Relaxed point defects in CuSCaSrScO3 (P4/nmm)

Each is one defect in a periodic cell, named by the atoms that it adds and removes. Nearby atoms may have rearranged, and its site needn't be the most stable one. Unless it was free, the lattice is the bulk crystal's, which may come from another functional.

Sr in place of one Cu atom (Ca16Cu15O48S16Sc16Sr17, charge +1), loosely relaxed in r2SCAN:
128
Lattice="7.9898 7.9898 0 -7.9898 7.9898 0 0 0 14.9565" pbc="T T T"
Cu 0.797 3.148 0.001
Cu -1.005 4.985 0.01
Cu 2.996 8.989 0.007
Cu -2.833 11.171 -0.001
Cu -1.005 12.979 0.011
Cu 2.998 5.23 0.095
Cu 2.992 12.735 0.095
S 0.693 1.013 1.323
S -2.695 8.997 1.316
S -2.98 4.927 1.392
S 0.977 5.042 1.375
S 5.014 5.059 1.388
S 1.051 8.988 1.403
S 4.94 8.991 1.405
S 0.98 12.921 1.391
Ca -1.028 3.001 2.727
Ca 2.994 3.137 2.734
Ca -4.993 6.85 2.738
Ca -0.97 6.987 2.72
Ca 2.996 7.032 2.733
Ca 6.963 6.989 2.721
Ca 2.996 10.946 2.737
Ca -0.971 10.991 2.724
O -4.994 8.988 3.757
O 1.023 3.009 4.047
O -6.97 6.98 4.035
O -3.017 6.98 4.036
O -3.021 10.998 4.041
O -0.979 1 4.146
O -2.983 2.995 4.11
O -0.998 4.994 4.122
O 2.996 5.037 4.065
O 0.984 6.994 4.1
O 5.007 6.994 4.104
O -1.019 8.99 4.142
O 2.996 8.989 4.131
O 0.985 10.984 4.109
O 2.997 12.944 4.074
O -1 12.984 4.124
Sc -6.948 8.989 4.326
Sc -3.04 8.989 4.325
Sc -2.997 4.992 4.431
Sc 1.002 4.998 4.428
Sc 4.99 4.998 4.428
Sc 0.988 8.988 4.431
Sc 5.003 8.989 4.433
Sc 1 12.982 4.429
Sr -0.973 2.984 6.123
Sr -1.021 7.006 6.125
Sr 2.996 6.993 6.141
Sr -1.024 10.972 6.122
Sr 2.996 10.985 6.138
Sr -0.976 14.996 6.123
Sr -4.992 7.003 6.203
Sr -4.994 10.975 6.201
O -3.135 8.988 6.35
O -3.025 5.046 6.436
O 1.035 4.952 6.434
O -6.851 8.986 6.351
O 0.989 8.984 6.433
O 5.002 8.989 6.435
O -3.032 12.935 6.434
O 1.029 13.038 6.435
O -0.955 2.98 8.515
O -1.036 7.009 8.519
O 2.999 6.983 8.522
O -1.037 10.968 8.514
O 2.996 10.989 8.516
O -0.962 14.995 8.516
O -4.992 7.162 8.62
O -4.996 10.817 8.62
Sr -3.005 5.024 8.826
Sr 1.011 4.964 8.828
Sr -6.983 8.99 8.754
Sr -3.004 8.988 8.753
Sr 1.013 8.986 8.81
Sr 4.982 8.985 8.811
Sr -3.008 12.953 8.827
Sr 1.011 13.012 8.825
Sc -1.005 2.998 10.517
Sc -0.989 6.988 10.522
Sc 2.997 6.978 10.524
Sc 6.983 6.987 10.519
Sc -0.99 10.987 10.517
Sc 2.997 10.997 10.516
Sc -4.993 7.046 10.647
Sc -4.993 10.93 10.648
O -3 3.012 10.85
O -4.992 5.019 10.79
O -0.999 4.993 10.841
O 2.998 4.966 10.796
O 2.997 8.988 10.818
O -0.998 12.982 10.841
O 0.983 2.966 10.915
O -7.007 7.02 10.911
O -2.98 7.022 10.912
O 1.005 6.972 10.859
O 4.99 6.974 10.86
O -0.943 8.988 10.865
O 6.938 8.988 10.861
O -2.979 10.953 10.909
O 1.004 11.002 10.852
O -4.993 8.987 11.289
Ca 0.822 0.998 12.213
Ca -2.99 4.959 12.226
Ca 0.993 5.022 12.235
Ca 5.001 5.023 12.231
Ca -2.818 8.989 12.215
Ca 1.043 8.988 12.219
Ca 4.951 8.989 12.219
Ca 0.994 12.947 12.225
S -1.06 3.008 13.561
S 3.001 3.364 13.64
S -4.994 6.615 13.637
S -0.957 6.976 13.578
S 6.951 6.982 13.576
S 2.998 7.06 13.562
S 2.995 10.916 13.557
S -0.951 11.003 13.571
Cu -2.843 6.785 14.949
Cu 4.971 7.04 14.949
Sr -5 8.988 14.893
Cu -0.796 8.987 14.879
Cu 6.784 8.989 14.882
Cu 1.021 10.936 14.949
Cu 4.964 10.939 14.95
Cu 0.85 14.76 14.926
Cu 1.026 7.033 14.95

Sr in place of one Sc atom (Ca16Cu16O48S16Sc15Sr17, charge -1), loosely relaxed in r2SCAN:
128
Lattice="7.9898 7.9898 0 -7.9898 7.9898 0 0 0 14.9565" pbc="T T T"
Cu 0.999 3.055 0.003
Cu -4.928 8.99 0.012
Cu -0.943 8.986 0.003
Cu 2.943 8.986 0.002
Cu 6.926 8.99 0.012
S -6.991 8.978 1.182
S -2.998 4.972 1.335
S 1 5.06 1.28
S -2.921 8.987 1.283
S 4.921 8.986 1.284
S 0.999 12.906 1.286
S -2.99 12.962 1.336
S 1 8.981 1.358
Ca -0.996 2.971 2.668
Ca -4.991 6.97 2.652
Ca -1 6.99 2.686
Ca 3 6.991 2.685
Ca -4.997 10.964 2.666
Ca -1 10.97 2.697
Ca 2.999 10.971 2.696
Ca -0.997 14.958 2.654
O 0.996 3.115 3.809
O -4.859 8.966 3.807
O 6.859 8.957 3.81
O 1.004 14.818 3.809
O -2.975 6.964 4.048
O 1.005 6.997 4.026
O 0.994 10.964 4.035
O -1 5.019 4.072
O 3 5.01 4.066
O 4.965 6.965 4.051
O -0.992 8.976 4.053
O 2.992 8.986 4.054
O -2.963 10.973 4.117
O 4.973 10.973 4.113
O -1.011 12.943 4.105
O 3.01 12.932 4.104
Sc -2.978 4.973 4.375
Sc 1 4.994 4.355
Sc -2.998 8.966 4.389
Sc 1 8.979 4.371
Sc 4.998 8.966 4.39
Sc -3.012 12.963 4.377
Sc 0.999 12.963 4.389
Sr -6.989 8.958 4.552
Sr -0.985 6.975 6.133
Sr 2.986 6.977 6.134
Sr -1.003 10.97 6.12
Sr 3 10.968 6.121
Sr -0.952 3.053 6.239
Sr 2.954 3.051 6.239
Sr -4.829 6.86 6.184
Sr 6.825 6.86 6.183
O 1.006 5.007 6.406
O -3.027 5.083 6.417
O 5.018 5.087 6.419
O -3.033 8.884 6.422
O 5.038 8.889 6.423
O 0.995 9.003 6.4
O 1.003 12.995 6.421
O 0.998 1.603 6.771
O -1.061 10.959 8.541
O 3.059 10.961 8.542
O -1.218 3.104 8.61
O -5.066 6.976 8.571
O -0.936 6.965 8.554
O 2.933 6.964 8.555
O -4.773 11.094 8.61
O -0.923 14.969 8.571
Sr -2.988 4.967 8.847
Sr 0.999 5.026 8.838
Sr -3.001 9.024 8.829
Sr 0.999 8.964 8.821
Sr 4.998 9.025 8.831
Sr -3.001 12.959 8.847
Sr 0.999 13.021 8.826
Sr -6.987 8.96 8.952
Sc -1.022 3.016 10.614
Sc -4.995 6.989 10.598
Sc -0.998 6.99 10.577
Sc 2.998 6.991 10.577
Sc -4.968 11.004 10.614
Sc -0.998 10.982 10.567
Sc 2.997 10.982 10.568
Sc -0.995 14.978 10.597
O 1 3.006 10.816
O -0.995 1.006 10.892
O -1.005 5.005 10.939
O 3.004 5.005 10.937
O -2.997 6.992 10.866
O 1 6.986 10.9
O 4.997 6.994 10.866
O -4.994 8.995 10.894
O -0.996 8.985 10.878
O 2.995 8.986 10.88
O 1 10.978 10.855
O -0.99 12.979 10.878
O 2.99 12.979 10.878
O -6.99 6.992 10.966
O -2.977 10.988 10.966
O 4.977 10.988 10.965
Ca 1 1.002 12.32
Ca -3.009 4.999 12.289
Ca 1 5.011 12.285
Ca -2.978 8.985 12.281
Ca 0.999 8.988 12.257
Ca 4.979 8.986 12.28
Ca -2.981 12.989 12.288
Ca 1 12.966 12.276
S -1.003 3.007 13.586
S 3.002 3.008 13.587
S -4.966 6.966 13.592
S -0.994 7.001 13.579
S 2.995 7.001 13.578
S 6.966 6.965 13.591
S -0.976 10.972 13.569
S 2.976 10.972 13.569
Cu -2.981 6.971 14.944
Cu 1 7.034 14.945
Cu 4.983 6.973 14.943
Cu -2.974 10.985 14.929
Cu 4.974 10.984 14.93
Cu 0.999 14.913 14.949
Cu -1.014 5.005 14.954
Cu 3.016 5.008 14.955
Cu 0.999 10.929 14.952
Cu -1.004 12.948 14.953
Cu 3.003 12.948 14.953

Ca in place of one O atom (Ca17Cu16O47S16Sc16Sr16, charge +2), relaxed in r2SCAN:
128
Lattice="7.9898 7.9898 0 -7.9898 7.9898 0 0 0 14.9565" pbc="T T T"
Cu -1.01 8.989 0.002
S -2.98 4.977 1.315
S 1.023 4.968 1.312
S 5.01 5.011 1.315
S -3.038 8.988 1.327
S 1.039 8.989 1.298
S 1.024 13.01 1.312
S 0.928 0.999 1.442
S 5.109 8.988 1.42
Ca -0.973 3.159 2.541
Ca -0.973 14.819 2.543
Ca -0.981 7.045 2.618
Ca 3.099 7.05 2.65
Ca -0.981 10.933 2.618
Ca 3.098 10.928 2.65
Ca -5.031 7.04 2.669
Ca -5.031 10.938 2.669
O 1.083 7.027 3.918
O 1.08 10.95 3.919
O -4.959 4.985 3.983
O 3.031 4.998 3.984
O -0.968 5.122 3.985
O -3.032 7.015 3.976
O -3.028 10.963 3.971
O -0.968 12.859 3.984
O -2.819 2.983 4.056
O 0.89 3.001 4.063
O 5.167 7.004 4.057
O -0.973 8.987 4.05
O 3.081 8.99 4.073
O 0.895 14.976 4.063
O -5.033 8.992 4.165
Sc -2.987 5.032 4.279
Sc 1.06 5.064 4.259
Sc -2.992 8.99 4.337
Sc 1.051 8.988 4.311
Sc -2.986 12.945 4.279
Sc 1.061 12.914 4.259
Sc 0.951 0.999 4.474
Sc 5.058 8.989 4.534
O -0.966 0.996 5.085
Sr -0.923 3.503 5.944
Sr -0.919 14.471 5.945
Sr -4.831 6.952 6.131
Sr -0.965 7.078 6.111
Sr -0.968 10.9 6.112
Sr -4.826 11.025 6.132
Sr 2.933 7.028 6.172
Sr 2.939 10.95 6.173
O -2.936 5.093 6.325
O 0.992 5.152 6.314
O 0.994 12.823 6.314
O -2.934 12.885 6.325
O -2.925 8.991 6.371
O 1.012 8.99 6.356
O 4.646 8.988 6.557
Ca 6.835 8.987 7.318
O -1.071 2.96 8.403
O 6.913 7.026 8.402
O -4.855 6.94 8.58
O -0.982 7.027 8.556
O 2.874 6.957 8.627
O -4.86 11.04 8.58
O -0.975 10.953 8.557
O 2.868 11.019 8.627
Sr -3.001 4.999 8.777
Sr 1.05 5.032 8.778
Sr -2.897 8.989 8.811
Sr 0.899 8.988 8.824
Sr 1.048 12.949 8.778
Sr -2.999 12.976 8.777
Sr -6.559 8.99 8.969
Sr 4.476 8.991 8.994
Sc -1.012 2.951 10.438
Sc 6.978 7.037 10.438
Sc -4.93 6.961 10.624
Sc -0.997 6.962 10.586
Sc -4.93 11.017 10.624
Sc -0.997 11.016 10.587
Sc 2.931 6.958 10.688
Sc 2.931 11.02 10.687
O 1.012 2.947 10.759
O -1.011 4.936 10.801
O -6.978 7.042 10.758
O 4.971 7.055 10.828
O 4.971 10.923 10.828
O -1.01 13.042 10.804
O -0.99 0.999 10.889
O -4.902 8.989 10.851
O -0.993 8.989 10.857
O 2.875 8.989 10.901
O -4.995 5.001 10.987
O 2.994 4.988 10.99
O -2.963 6.948 10.987
O 0.96 6.929 11.015
O -2.963 11.03 10.988
O 0.96 11.048 11.017
Ca 0.974 0.999 12.25
Ca -2.953 4.94 12.275
Ca 0.948 4.917 12.269
Ca 5.037 5.049 12.276
Ca -2.961 8.989 12.291
Ca 0.945 8.989 12.316
Ca 5.033 8.988 12.283
Ca 0.949 13.062 12.27
S -0.99 2.991 13.594
S 2.959 2.971 13.612
S -5.031 7.016 13.611
S -1.004 6.981 13.63
S 3.035 7.002 13.628
S -1.004 10.996 13.631
S 3.036 10.977 13.627
S -0.99 14.987 13.594
Cu -0.965 0.999 14.935
Cu -4.974 5.01 14.947
Cu -0.983 5.002 14.947
Cu 3.015 4.979 14.946
Cu -3.014 6.993 14.936
Cu 1.012 6.976 14.942
Cu -5.052 8.988 14.948
Cu -3.014 10.984 14.937
Cu 1.014 11.002 14.942
Cu -0.981 12.977 14.948
Cu 0.997 2.927 14.952
Cu -6.992 7.06 14.952
Cu 5 7.059 14.951
Cu 3.062 8.989 14.951
Cu 4.999 10.918 14.951

Ca in place of one O atom (Ca17Cu16O47S16Sc16Sr16, charge +4), loosely relaxed in r2SCAN:
128
Lattice="7.9898 7.9898 0 -7.9898 7.9898 0 0 0 14.9565" pbc="T T T"
Cu -1.065 8.989 0.004
S -2.972 5.001 1.309
S 1.022 4.996 1.268
S 1.039 8.989 1.286
S -2.972 12.978 1.31
S 1.021 12.983 1.267
S -3.101 8.989 1.412
S 5.111 8.989 1.431
S 0.991 0.998 1.508
Ca -0.954 3.232 2.461
Ca 3.012 3.181 2.497
Ca -4.978 6.806 2.497
Ca -0.953 14.747 2.46
Ca -1.027 7.101 2.632
Ca 3.088 7.106 2.613
Ca -1.027 10.877 2.632
Ca 3.087 10.872 2.612
O 3.054 5.136 3.919
O 1.074 7.061 3.88
O 1.072 10.917 3.879
O 3.054 12.84 3.918
O 0.934 3.03 3.99
O -0.969 5.199 4.014
O -3.203 7.023 4.035
O -3.201 10.956 4.034
O -0.969 12.781 4.012
O 0.935 14.948 3.989
O -2.629 2.944 4.086
O 5.359 7.044 4.086
O -1.041 8.988 4.073
O 3.141 8.989 4.144
Sc 1.069 5.106 4.216
Sc -6.985 8.989 4.228
Sc 1.069 12.872 4.216
Sc -2.976 5.005 4.282
Sc 1.025 8.989 4.324
Sc -2.975 12.973 4.282
Sc -3.093 8.989 4.488
Sc 5.111 8.989 4.563
O -5.2 8.99 5.031
O -0.607 0.999 5.463
Sr -0.882 3.517 5.941
Sr -0.881 14.461 5.941
Sr 3.078 3.228 6.113
Sr -4.912 6.76 6.112
Sr -0.976 7.103 6.125
Sr -0.976 10.874 6.125
Sr 2.928 7.038 6.177
Sr 2.927 10.939 6.176
O -2.99 5.023 6.328
O 1.108 5.08 6.28
O 1.108 12.898 6.28
O -2.987 12.953 6.328
O -2.652 8.989 6.443
O 0.994 8.988 6.354
O 4.674 8.99 6.57
Ca 6.681 8.989 7.504
O -0.786 2.978 8.384
O -0.782 15.002 8.385
O -0.97 6.91 8.558
O -4.948 7.028 8.559
O 2.787 7.017 8.631
O -4.947 10.951 8.559
O 2.786 10.958 8.631
O -0.967 11.067 8.558
Sr -3.001 5.059 8.805
Sr 1.003 5.052 8.776
Sr -2.958 8.989 8.814
Sr 0.864 8.988 8.818
Sr -3 12.919 8.806
Sr 1.004 12.925 8.776
Sr -6.634 8.99 9.019
Sr 4.336 8.988 9.017
Sc -0.996 2.963 10.426
Sc 6.994 7.026 10.427
Sc -4.964 6.967 10.62
Sc -1.002 6.956 10.587
Sc -4.965 11.011 10.62
Sc -1.001 11.021 10.587
Sc 2.903 6.951 10.695
O 4.967 7.069 10.735
O 4.967 10.909 10.734
Sc 2.902 11.026 10.694
O -0.971 0.999 10.813
O 0.999 2.955 10.847
O -1.045 4.932 10.844
O -6.99 7.032 10.848
O -0.99 8.989 10.791
O -1.045 13.046 10.843
O -2.986 6.969 10.929
O -4.984 8.989 10.888
O 2.853 8.989 10.943
O -2.986 11.008 10.929
O -4.985 5.005 10.955
O 3.006 4.983 10.955
O 0.944 6.91 11.052
O 0.944 11.068 11.054
Ca -2.975 8.989 12.245
Ca 5.037 8.989 12.237
Ca 0.958 0.999 12.287
Ca -2.965 4.949 12.255
Ca 0.936 4.907 12.279
Ca 5.026 5.039 12.255
Ca 0.927 8.989 12.309
Ca 0.936 13.071 12.281
S -0.989 2.986 13.63
S 2.963 2.992 13.632
S -5.028 6.994 13.632
S -1.021 7.02 13.613
S 3.053 7.006 13.597
S 7.001 7.001 13.631
S -1.021 10.958 13.613
S 3.052 10.972 13.597
Cu 1.003 2.872 14.943
Cu 3.039 5.049 14.878
Cu -1.001 5.062 14.903
Cu 1.01 7.007 14.924
Cu -6.988 7.116 14.943
Cu -2.994 7.054 14.877
Cu 4.994 7.062 14.924
Cu -4.942 8.988 14.854
Cu 3.06 8.989 14.863
Cu 6.98 8.988 14.915
Cu -2.994 10.924 14.877
Cu 4.994 10.916 14.924
Cu 1.008 10.971 14.923
Cu -1.001 12.916 14.905
Cu 3.038 12.929 14.878

Ca in place of one O atom (Ca17Cu16O47S16Sc16Sr16, charge -2), loosely relaxed in r2SCAN:
128
Lattice="7.9898 7.9898 0 -7.9898 7.9898 0 0 0 14.9565" pbc="T T T"
Cu -0.985 5.041 0
Cu -3.049 6.922 0.004
Cu -3.076 11.05 0.005
Cu -0.984 12.934 0.001
Cu -0.669 0.998 0.099
Cu 3.039 8.987 0.054
Cu 5.113 7.726 0.188
Cu 5.117 10.247 0.173
S -2.984 4.841 1.228
S 5.001 5.174 1.202
S -2.965 8.987 1.242
S 0.985 8.985 1.234
S 1.007 4.969 1.285
S -6.738 8.994 1.343
S 1.009 13.011 1.277
S 5.868 8.996 2.08
Ca -0.885 3.273 2.635
Ca -0.964 7.069 2.606
Ca -0.961 10.91 2.598
Ca -0.895 14.705 2.621
Ca 2.904 2.934 2.704
Ca -5.072 7.059 2.7
Ca 3.218 7.086 2.653
Ca 3.23 10.889 2.655
O 1.128 7.047 3.806
O -3.017 7.053 3.83
O -3.027 10.935 3.804
O 1.144 10.936 3.797
O -4.948 5.03 3.967
O 3.038 4.976 3.961
O -0.956 5.183 4.003
O -0.948 9 4.046
O 3.137 8.984 4.031
O -0.957 12.787 4.002
O 0.897 3.025 4.117
O 0.888 14.956 4.093
O -5.041 8.988 4.237
O -2.859 3.048 4.274
Sc -2.976 5.089 4.33
Sc 1.074 5.109 4.304
O 5.148 6.938 4.256
Sc -2.992 8.998 4.318
Sc 1.1 8.993 4.275
Sc -2.982 12.888 4.326
Sc 1.079 12.871 4.292
Sc 5.157 8.986 4.621
Sc 0.919 0.994 4.682
O -0.956 1.002 5.362
Sr -0.932 14.466 6.039
Sr -0.946 3.515 6.078
Sr -0.952 7.108 6.128
Sr -0.959 10.88 6.134
Sr -4.858 6.998 6.161
Sr 3.009 7.063 6.178
Sr 3.015 10.907 6.188
Sr -4.875 10.978 6.177
O -2.927 5.312 6.325
O 0.985 5.323 6.307
O -2.886 9 6.336
O 1.036 9.001 6.309
O -2.941 12.683 6.322
O 0.985 12.668 6.3
O 4.558 8.965 6.588
Ca -0.969 0.984 7.583
O -1.727 3.058 8.4
O 6.473 6.828 8.415
O -1.002 7.089 8.541
O 2.903 6.952 8.607
O -4.773 7.055 8.593
O -4.754 10.922 8.609
O -0.999 10.927 8.558
O 2.858 11.01 8.616
Sr -3.054 5.115 8.773
Sr 1.118 5.052 8.762
Sr -2.889 8.995 8.824
Sr 0.94 8.997 8.829
Sr -3.028 12.872 8.78
Sr 1.053 12.923 8.762
Sr -6.441 8.998 8.866
Sr 4.507 9.014 8.994
O -0.666 0.995 10.19
Sc -1.119 2.966 10.307
Sc 6.888 7.012 10.36
Sc -4.961 6.987 10.627
Sc -1.012 6.976 10.562
Sc -4.954 10.99 10.642
Sc -1.016 11.002 10.59
O 0.956 3.185 10.714
Sc 2.932 6.943 10.664
Sc 2.921 11.041 10.675
O 0.958 14.776 10.712
O -1.275 4.949 10.787
O -4.7 5.013 10.802
O 3.289 4.975 10.804
O 0.953 6.638 10.788
O 2.658 8.99 10.838
O 0.948 11.343 10.806
O -2.974 7.249 10.89
O -0.712 8.988 10.863
O -2.974 10.721 10.911
O -1.279 13.022 10.853
O 4.958 7.294 10.989
O -5.163 8.987 11.009
O 4.957 10.691 11.014
Ca 0.859 1.021 12.137
Ca -2.984 4.862 12.327
Ca 0.847 4.903 12.261
Ca 0.85 13.074 12.281
Ca 4.989 5.117 12.353
Ca -3.029 8.978 12.353
Ca 0.958 8.983 12.392
Ca 4.736 8.986 12.502
S 2.745 6.844 13.435
S 2.748 11.132 13.441
S 2.965 3.015 13.533
S -5.012 6.972 13.535
S -1.011 2.921 13.609
S -1.064 6.956 13.553
S 6.988 7.084 13.599
S -1.071 11.007 13.572
Cu 1.003 2.989 14.886
Cu -4.974 5.006 14.93
Cu 2.995 4.973 14.932
Cu -6.975 6.999 14.883
Cu 0.986 6.998 14.945
Cu -4.931 8.987 14.853
Cu -0.984 8.978 14.922
Cu 0.99 10.971 14.947

Ca in place of one O atom (Ca17Cu16O47S16Sc16Sr16, charge -4), loosely relaxed in r2SCAN:
128
Lattice="7.9898 7.9898 0 -7.9898 7.9898 0 0 0 14.9565" pbc="T T T"
Cu -0.942 5.131 0.01
Cu -0.944 12.845 0.01
Cu -0.672 1.001 0.099
S -2.926 8.992 1.313
S 1.026 8.994 1.285
S -3.012 4.999 1.361
S 1.06 5.018 1.357
S 4.975 4.994 1.363
S -6.731 8.985 1.352
S 1.059 12.958 1.356
S 5.804 8.989 1.996
Ca -0.92 3.271 2.561
Ca -0.979 7.063 2.617
Ca 3.176 7.078 2.6
Ca -0.978 10.915 2.618
Ca 3.173 10.904 2.601
Ca -0.92 14.707 2.561
Ca 2.938 2.938 2.71
Ca -5.054 7.049 2.71
O -3.012 7.048 3.913
O 1.126 7.027 3.872
O 3.104 8.991 3.911
O -3.006 10.929 3.912
O 1.12 10.949 3.873
O 0.872 3.006 4.038
O -0.973 5.161 3.998
O -0.973 12.821 3.997
O 0.876 14.971 4.038
O 3.018 4.926 4.082
O -4.972 5.053 4.077
O -0.951 8.985 4.058
O -2.891 3.043 4.2
O 5.094 6.945 4.204
O -5.033 8.991 4.191
Sc -2.989 5.073 4.318
Sc 1.046 5.069 4.293
Sc -2.996 8.989 4.343
Sc 1.092 8.988 4.267
Sc -2.989 12.904 4.318
Sc 1.046 12.908 4.294
Sc 5.114 8.99 4.543
Sc 0.925 0.999 4.62
O -0.972 0.998 5.252
Sr -0.98 3.49 6.042
Sr -0.976 14.488 6.043
Sr 2.968 7.029 6.142
Sr -0.958 7.078 6.112
Sr -0.97 10.898 6.112
Sr 2.975 10.95 6.142
Sr -4.866 6.967 6.178
Sr -4.855 11.01 6.177
O -2.92 5.255 6.335
O 0.929 5.277 6.309
O 1.031 8.994 6.304
O -2.917 12.727 6.335
O 0.928 12.694 6.308
O -2.904 8.983 6.355
O 4.45 8.987 6.465
Ca -0.931 0.999 7.483
O -1.754 2.96 8.319
O 6.233 7.027 8.319
O -1.02 7.144 8.519
O -1.02 10.833 8.518
O -4.75 6.902 8.609
O 2.807 6.934 8.585
O 2.805 11.041 8.584
O -4.754 11.076 8.609
Sr -3.023 4.932 8.816
Sr 1.083 4.945 8.764
Sr 4.969 5.049 8.818
Sr -6.311 8.988 8.829
Sr -2.865 8.991 8.787
Sr 0.894 8.987 8.8
Sr 4.497 8.988 8.838
Sr 1.086 13.037 8.763
Sc -1.023 2.677 10.324
Sc 6.966 7.31 10.324
Sc -1.028 6.91 10.52
Sc -1.029 11.067 10.519
O -0.929 4.852 10.596
Sc -4.915 6.974 10.642
Sc 2.899 6.961 10.636
Sc -4.915 11.003 10.642
Sc 2.899 11.016 10.636
O -0.928 13.125 10.594
O 1.023 2.838 10.807
O -6.968 7.148 10.806
O -4.696 8.988 10.816
O -1.099 8.988 10.832
O 2.832 8.988 10.839
O 2.887 4.984 10.859
O 0.906 6.993 10.918
O 4.928 7.042 10.905
O 4.929 10.935 10.903
O 0.905 10.983 10.914
O 2.887 12.993 10.857
O -2.95 6.801 11.048
O -2.951 11.176 11.051
O 6.892 8.988 11.486
Ca 0.893 4.874 12.173
Ca 0.892 8.988 12.237
Ca 0.893 13.103 12.172
Ca 0.966 0.998 12.303
Ca -2.948 4.823 12.275
Ca 5.041 5.165 12.276
Ca -2.915 8.989 12.292
Ca 4.832 8.988 12.299
S 2.786 6.808 13.47
S 2.792 11.172 13.465
S -5.002 7.008 13.565
S -1.045 7.004 13.586
S -4.997 10.967 13.567
S -1.043 10.975 13.581
S -1.008 3.121 13.798
S -1.013 14.854 13.796
Cu -3.021 6.94 14.944
Cu -6.929 6.993 14.949
Cu 0.999 7.056 14.906
Cu 5.121 7.762 14.914
Cu -4.836 8.989 14.885
Cu 3.042 8.989 14.875
Cu 5.114 10.232 14.912
Cu 1 10.924 14.886
Cu -3.006 11.052 14.945
Cu 1.068 2.995 14.951
Cu -4.925 4.994 14.954
Cu 3.063 4.992 14.954
Cu -0.937 8.989 14.952

Ca in place of one O atom (Ca17Cu16O47S16Sc16Sr16, charge +3, atomic moments summing to 0.3 μB), loosely relaxed in r2SCAN:
128
Lattice="7.9898 7.9898 0 -7.9898 7.9898 0 0 0 14.9565" pbc="T T T"
Cu -1.035 8.989 0.006
S -2.987 4.991 1.315
S 1.01 4.989 1.306
S 1.04 8.99 1.306
S -2.988 12.987 1.315
S 1.01 12.99 1.306
S -3.059 8.989 1.377
S 5.114 8.989 1.438
S 0.94 0.998 1.48
Ca -0.99 3.213 2.498
Ca -0.991 14.765 2.498
Ca 2.987 3.02 2.612
Ca -5.002 6.968 2.613
Ca -0.981 7.067 2.627
Ca -0.98 10.911 2.627
Ca 3.099 7.071 2.652
Ca 3.099 10.907 2.652
O -4.957 4.966 3.94
O 3.033 5.022 3.94
O 1.089 7.036 3.934
O 1.088 10.942 3.936
O 0.879 3.016 4.02
O -0.971 5.156 4.009
O -3.068 7.02 3.981
O -3.068 10.959 3.977
O -0.97 12.822 4.008
O 0.878 14.962 4.019
O -2.774 2.979 4.062
O 5.214 7.009 4.065
O -0.983 8.989 4.058
O 3.104 8.99 4.118
Sc 0.93 0.999 4.241
Sc 1.064 5.075 4.247
Sc 1.064 12.904 4.247
Sc -2.99 5.032 4.272
Sc 1.053 8.988 4.337
Sc -2.99 12.945 4.273
O -5.08 8.99 4.377
Sc -3.013 8.99 4.362
Sc 5.092 8.99 4.543
O -0.884 0.999 5.168
Sr -0.929 3.515 5.93
Sr -0.926 14.463 5.931
Sr -4.871 6.907 6.11
Sr -0.973 7.099 6.114
Sr -0.985 10.879 6.114
Sr -4.862 11.069 6.11
Sr 2.945 7.022 6.178
Sr 2.955 10.958 6.179
O -2.985 5.073 6.319
O 1.061 5.074 6.303
O -2.985 12.91 6.32
O 1.059 12.897 6.304
O -2.847 8.986 6.383
O 0.986 8.995 6.372
O 4.676 8.988 6.57
Ca 6.803 8.99 7.359
O -0.984 2.979 8.392
O 6.998 7.01 8.392
O -0.977 6.942 8.552
O -4.875 7.017 8.569
O 2.854 6.978 8.629
O -4.882 10.963 8.569
O -0.967 11.035 8.552
O 2.847 10.998 8.63
Sr -2.999 5.024 8.78
Sr 1.022 5.051 8.777
Sr -2.932 8.994 8.808
Sr 0.906 8.984 8.831
Sr -2.996 12.944 8.78
Sr 1.025 12.936 8.777
Sr -6.606 8.987 9.028
Sr 4.442 8.991 9.011
Sc -1.009 2.961 10.438
Sc 6.981 7.027 10.438
Sc -4.941 6.966 10.622
Sc -0.998 6.957 10.584
Sc -4.941 11.011 10.621
Sc -0.999 11.02 10.585
Sc 2.926 6.955 10.69
Sc 2.926 11.022 10.69
O 1.007 2.971 10.783
O -1.037 4.935 10.841
O -6.983 7.017 10.785
O 4.973 7.074 10.809
O -0.974 8.989 10.807
O 4.973 10.902 10.811
O -1.036 13.042 10.841
O -0.959 0.999 10.851
O -4.957 8.988 10.902
O 2.858 8.988 10.909
O -4.974 5.004 10.971
O 3.016 4.983 10.971
O 0.956 6.91 11.022
O -2.971 6.975 10.968
O -2.971 11.002 10.97
O 0.956 11.066 11.021
Ca 0.974 0.999 12.275
Ca -2.958 4.946 12.275
Ca 0.948 4.913 12.276
Ca 5.032 5.041 12.275
Ca -2.958 8.988 12.273
Ca 0.942 8.988 12.313
Ca 5.039 8.988 12.276
Ca 0.948 13.064 12.276
S -0.985 2.992 13.626
S 2.961 2.994 13.639
S -5.029 6.992 13.638
S -1.005 7.006 13.626
S 3.045 7.012 13.619
S -1.005 10.971 13.626
S 3.045 10.966 13.619
S -0.984 14.986 13.626
Cu -0.995 0.999 14.924
Cu 3.007 5.036 14.949
Cu -1 5.055 14.95
Cu -2.988 7.021 14.927
Cu 1.023 6.995 14.941
Cu -4.933 8.988 14.86
Cu 3.063 8.989 14.938
Cu -2.988 10.957 14.927
Cu 1.023 10.983 14.941
Cu -1 12.922 14.95
Cu 3.007 12.941 14.95
Cu 1.007 2.919 14.953
Cu -6.982 7.068 14.953
Cu 4.995 7.062 14.952
Cu 4.995 10.915 14.952
